Relaxed structures from a DFT study of the reaction N-H* + ZrCl4 → N-ZrCl3* + HCl (first ligand exchange) on Si(100)-(2×1), with one NH2 and one H on each dimer, and every NH2 on the same side of the row

They can include metastable forms, forms that only their symmetry keeps from distorting, and reference structures, such as a clean host or a free molecule. Many lattices were held, and may come from another functional. Learned potentials proposed many of the starting structures, and made any amorphous part.

A slab (3 Cl, 27 H, 4 N, 56 Si and 1 Zr atoms), relaxed in r2SCAN+rVV10 with the first 32 atoms held:
91
Lattice="10.8715 0 0 0 10.8715 0 0 0 27.5" pbc="T T F"
H 0.806 0.806 6.005
H 6.239 0.804 6
H 1.912 1.912 6.005
H 7.35 1.914 6
H 3.524 3.524 6.005
H 8.957 3.522 6
H 4.63 4.63 6.005
H 10.068 4.632 6
H 0.804 6.239 6
H 6.242 6.242 6.005
H 7.348 7.348 6.005
H 1.914 7.35 6
H 3.522 8.957 6
H 8.959 8.959 6.005
H 4.632 10.068 6
H 10.066 10.066 6.005
Si 0 0 6.928
Si 5.436 0 6.928
Si 2.718 2.718 6.928
Si 8.154 2.718 6.928
Si 0 5.436 6.928
Si 5.436 5.436 6.928
Si 2.718 8.154 6.928
Si 8.154 8.154 6.928
Si 4.077 1.359 8.287
Si 9.513 1.359 8.287
Si 1.359 4.077 8.287
Si 6.795 4.077 8.287
Si 4.077 6.795 8.287
Si 9.513 6.795 8.287
Si 1.359 9.513 8.287
Si 6.795 9.513 8.287
Si 8.132 0.031 9.64
Si 5.456 2.704 9.647
Si 10.845 2.738 9.64
Si 8.174 5.408 9.643
Si 2.698 5.459 9.641
Si 0.027 8.13 9.642
Si 5.413 8.173 9.638
Si 2.738 10.848 9.642
Si 1.353 1.359 10.917
Si 4.08 4.092 10.929
Si 6.783 6.783 10.913
Si 9.519 9.522 10.907
Si 6.806 1.376 11.079
Si 9.506 4.062 11.081
Si 1.363 6.788 11.08
Si 4.078 9.508 11.071
Si 2.712 2.723 12.223
Si 8.158 8.149 12.192
Si 0.01 10.863 12.247
Si 5.442 5.436 12.27
Si 5.442 0.01 12.446
Si 8.157 2.72 12.516
Si 10.869 5.415 12.465
Si 2.738 8.135 12.475
Si 4.016 1.443 13.683
Si 1.428 3.996 13.734
Si 9.439 6.863 13.67
Si 6.869 9.439 13.662
Si 1.307 9.56 13.713
Si 9.585 1.258 13.758
Si 6.73 4.16 13.778
Si 4.149 6.72 13.765
Si 2.27 0.47 14.912
Si 0.546 2.156 14.946
Si 4.92 3.212 14.948
Si 7.653 5.998 14.932
Si 10.388 8.612 14.9
Si 8.657 10.296 14.94
Si 3.209 4.907 14.985
Si 5.961 7.7 14.954
H 2.725 0.127 16.288
H 5.221 2.803 16.349
H 8.052 5.76 16.346
H 10.736 8.183 16.285
N 2.715 5.151 16.639
N 5.763 8.267 16.594
N 8.23 10.688 16.578
N 0.103 2.51 16.681
H 10.604 3.458 16.758
H 2.055 5.895 16.832
H 5.032 8.945 16.775
H 7.526 10.065 16.979
Cl 8.079 3.159 17.162
H 0.948 2.472 17.25
H 3.44 5.158 17.347
H 5.783 7.586 17.343
Zr 9.296 1.114 17.68
Cl 0.443 10.677 18.015
Cl 8.478 0.903 19.873

A slab (3 Cl, 27 H, 4 N, 56 Si and 1 Zr atoms), relaxed in r2SCAN+rVV10 with the first 32 atoms held:
91
Lattice="10.8715 0 0 0 10.8715 0 0 0 27.5" pbc="T T F"
H 0.806 0.806 6.006
H 6.239 0.804 6
H 1.912 1.912 6.006
H 7.35 1.914 6
H 3.524 3.524 6.006
H 8.957 3.522 6
H 4.63 4.63 6.006
H 10.068 4.632 6
H 0.804 6.239 6
H 6.242 6.242 6.006
H 7.348 7.348 6.006
H 1.914 7.35 6
H 3.522 8.957 6
H 8.959 8.959 6.006
H 4.632 10.068 6
H 10.066 10.066 6.006
Si 0 0 6.928
Si 5.436 0 6.928
Si 2.718 2.718 6.928
Si 8.154 2.718 6.928
Si 0 5.436 6.928
Si 5.436 5.436 6.928
Si 2.718 8.154 6.928
Si 8.154 8.154 6.928
Si 4.077 1.359 8.287
Si 9.513 1.359 8.287
Si 1.359 4.077 8.287
Si 6.795 4.077 8.287
Si 4.077 6.795 8.287
Si 9.513 6.795 8.287
Si 1.359 9.513 8.287
Si 6.795 9.513 8.287
Si 8.133 0.031 9.64
Si 5.458 2.703 9.647
Si 10.845 2.737 9.641
Si 8.175 5.407 9.645
Si 2.698 5.459 9.64
Si 0.026 8.131 9.642
Si 5.414 8.173 9.638
Si 2.738 10.848 9.643
Si 1.351 1.356 10.918
Si 4.082 4.091 10.926
Si 6.784 6.783 10.914
Si 9.519 9.522 10.909
Si 6.809 1.377 11.081
Si 9.504 4.059 11.083
Si 1.362 6.787 11.078
Si 4.079 9.508 11.071
Si 2.714 2.72 12.219
Si 8.158 8.149 12.196
Si 5.441 5.434 12.267
Si 0.007 10.863 12.252
Si 5.446 0.01 12.446
Si 8.157 2.719 12.524
Si 10.868 5.413 12.463
Si 2.738 8.133 12.47
Si 4.018 1.441 13.682
Si 1.431 3.995 13.726
Si 9.438 6.859 13.672
Si 6.871 9.443 13.668
Si 1.308 9.555 13.709
Si 9.585 1.257 13.772
Si 6.726 4.16 13.779
Si 4.147 6.721 13.758
Si 2.275 0.461 14.907
Si 0.56 2.152 14.941
Si 4.915 3.213 14.948
Si 7.645 6.001 14.93
Si 5.956 7.702 14.947
Si 10.392 8.605 14.898
Si 3.206 4.91 14.98
Si 8.663 10.287 14.951
H 2.72 0.121 16.288
H 8.032 5.78 16.35
H 10.743 8.179 16.284
H 5.212 2.808 16.352
N 2.708 5.152 16.633
N 5.764 8.248 16.595
N 8.26 10.662 16.598
N 0.158 2.494 16.689
H 10.696 3.453 16.786
H 2.065 5.911 16.831
H 5.069 8.962 16.782
Cl 8.128 3.125 16.949
H 7.591 10.014 17.018
H 1.011 2.413 17.244
H 3.426 5.129 17.346
H 5.721 7.543 17.32
Zr 9.328 1.126 17.655
Cl 0.448 10.665 18.055
Cl 8.508 1.093 19.856

A slab (3 Cl, 27 H, 4 N, 56 Si and 1 Zr atoms), relaxed in r2SCAN+rVV10 with the first 32 atoms held:
91
Lattice="10.8715 0 0 0 10.8715 0 0 0 27.5" pbc="T T F"
H 0.806 0.806 6.006
H 6.239 0.804 6
H 1.912 1.912 6.006
H 7.35 1.914 6
H 3.524 3.524 6.006
H 8.957 3.522 6
H 4.63 4.63 6.006
H 10.068 4.632 6
H 0.804 6.239 6
H 6.242 6.242 6.006
H 7.348 7.348 6.006
H 1.914 7.35 6
H 3.522 8.957 6
H 8.959 8.959 6.006
H 4.632 10.068 6
H 10.066 10.066 6.006
Si 0 0 6.928
Si 5.436 0 6.928
Si 2.718 2.718 6.928
Si 8.154 2.718 6.928
Si 0 5.436 6.928
Si 5.436 5.436 6.928
Si 2.718 8.154 6.928
Si 8.154 8.154 6.928
Si 4.077 1.359 8.287
Si 9.513 1.359 8.287
Si 1.359 4.077 8.287
Si 6.795 4.077 8.287
Si 4.077 6.795 8.287
Si 9.513 6.795 8.287
Si 1.359 9.513 8.287
Si 6.795 9.513 8.287
Si 8.13 0.024 9.641
Si 5.453 2.699 9.643
Si 10.848 2.742 9.642
Si 8.175 5.418 9.644
Si 2.696 5.459 9.645
Si 0.027 8.124 9.638
Si 5.413 8.177 9.643
Si 2.747 10.847 9.641
Si 1.368 1.362 10.908
Si 4.076 4.081 10.926
Si 6.79 6.796 10.922
Si 9.512 9.503 10.903
Si 6.79 1.361 11.075
Si 9.515 4.083 11.077
Si 1.361 6.793 11.085
Si 4.078 9.508 11.084
Si 2.714 2.721 12.24
Si 5.438 5.435 12.248
Si 8.157 8.155 12.232
Si 0.024 10.844 12.201
Si 5.439 -0.001 12.479
Si 8.15 2.724 12.464
Si 0.006 5.432 12.485
Si 2.731 8.139 12.487
Si 9.61 1.279 13.648
Si 3.999 1.428 13.719
Si 1.444 4.013 13.744
Si 6.728 4.147 13.734
Si 9.435 6.866 13.717
Si 6.88 9.446 13.729
Si 1.297 9.58 13.721
Si 4.168 6.725 13.75
Si 2.2 0.513 14.933
Si 0.47 2.214 14.928
Si 4.934 3.209 14.938
Si 10.379 8.647 14.935
Si 8.706 10.392 14.909
Si 3.25 4.934 14.995
Si 7.655 5.937 14.952
Si 5.971 7.667 14.987
H 2.575 0.149 16.334
H 5.3 2.825 16.336
H 8.038 5.562 16.347
H 10.743 8.235 16.32
H 7.476 0.728 16.521
N 10.743 2.616 16.516
N 8.322 0.156 16.563
N 2.995 5.374 16.65
N 5.717 8.193 16.625
H 5.136 9.012 16.761
H 0.245 3.495 16.877
H 2.379 6.138 16.892
H 8.091 10.251 17.186
H 5.441 7.482 17.294
H 2.992 4.667 17.372
Zr 9.754 1.618 17.978
Cl 7.552 2.532 18.36
Cl 10.758 10.36 18.387
Cl 10.742 2.764 19.799
